Computed properties of Sc2MnIr3 (P-3m1)

This crystal was derived from Sc2MnRh3 (P-3m1; itself a constructed crystal) by replacing Rh by Ir.

The geometry is from r2SCAN (VASP, 500 eV cutoff) under symmetry constraints. Single-point runs followed with rVV10+SOC (VASP). Values from PBEsol (VASP) and the machine-learned potential PET-OMat-S follow a separate relaxation.

Computing times, on virtual CPUs of a shared Intel Xeon server
Method | k-points | One run
r2SCAN (VASP) | 10×10×7 | not given
r2SCAN (GPAW) | 10×10×7 | 4 min on 8 CPUs
PBEsol (VASP) | 10×10×7 | not given
rVV10+SOC (VASP) | 10×10×7 | not given
mBEEF (VASP) | 10×10×7 | not given
SCAN (VASP) | 10×10×7 | not given
PET-OMat-S | n/a | under 1 s on 1 CPU
PBEsol+DMFT (w2dynamics) | 12×12×8 | not given
One run is the wall time to compute the 6-atom cell from scratch, at fixed geometry with those k-points, plus any analysis of its bands, orbitals and charges, which differs between methods. DMFT's k-points and times are for primitive cells, which can have fewer atoms, and one run covers its bands and all the iterations of its loop.

The formation energy's elemental references include antiferromagnetic fcc Mn. The density of states is a broadened average over interpolated bands, and can be 20% or more from the value at the Fermi level itself. The spins were started parallel, and another order may lie lower.

The crystal is trigonal (P-3m1). Its primitive cell in POSCAR format:
Sc2MnIr3
1.0
4.4782 0 0
-2.2391 3.8782 0
0 0 5.4622
Sc Mn Ir
2 1 3
Direct
0.3333 0.6667 0.3254
0.6667 0.3333 0.6746
0 0 0
0 0 0.5
0.3333 0.6667 0.8338
0.6667 0.3333 0.1662

Property | Method and value
Formation energy (eV/atom) | r2SCAN gives −0.894, PBEsol gives −0.665, PET-OMat-S gives −0.710
Spin moment per atom (μB) | r2SCAN gives 0.74, PBEsol gives 0.72, rVV10+SOC gives 0.71
Volume per atom (Å³) | r2SCAN gives 15.81, PBEsol gives 15.33, PET-OMat-S gives 15.91
Bulk modulus (GPa) | PET-OMat-S gives 167
Density of states at E_F (states/eV per atom) | r2SCAN gives 0.33, PBEsol gives 0.40, rVV10+SOC gives 0.41

It has no band gap in r2SCAN. Dynamical mean-field theory (PBEsol+DMFT in w2dynamics; U = 6 eV and J = 0.76 eV on Mn d) describes the paramagnet at 600 K. Such results depend on U and J. The paramagnet is a metal whose carriers scatter off the localised d electrons of Mn, so no mass enhancement is given. It has unscreened d moments of up to 3.9 μB.

At 0 K, PET-OMat-S finds no imaginary vibration in a supercell of 48 atoms.